Relaxed structures from a DFT study of the gas-phase oxidative addition RhCl3 + HCl → RhHCl4

They can include metastable forms and fragments. Learned potentials proposed many of the starting structures.

A free molecule (4 Cl, 1 H and 1 Rh atoms, triplet), relaxed in ωB97X-D3(BJ):
6
pbc="F F F"
Rh -0.154 -0.232 0.082
Cl 1.069 -1.855 0.9
Cl 0.517 1.388 1.627
Cl -1.198 -1.259 -1.546
Cl -1.18 1.848 -0.212
H 0.947 0.109 -0.85

A free molecule (4 Cl, 1 H and 1 Rh atoms, singlet), relaxed in ωB97X-D3(BJ):
6
pbc="F F F"
Rh -0.295 0.006 -0.004
Cl 0.918 -1.612 1.183
Cl 0.945 0.835 1.806
Cl -1.211 -1.376 -1.431
Cl -1.178 1.915 -0.604
H 0.822 0.232 -0.95

The reactants' complex (4 Cl, 1 H and 1 Rh atoms, singlet), relaxed in ωB97X-D3(BJ):
6
pbc="F F F"
Rh -0.11 -0.074 0.746
Cl -1.658 -1.292 -0.194
Cl 0.001 1.678 -0.573
Cl -1.404 0.822 2.265
Cl 1.625 -1.084 -0.734
H 1.546 -0.051 -1.51
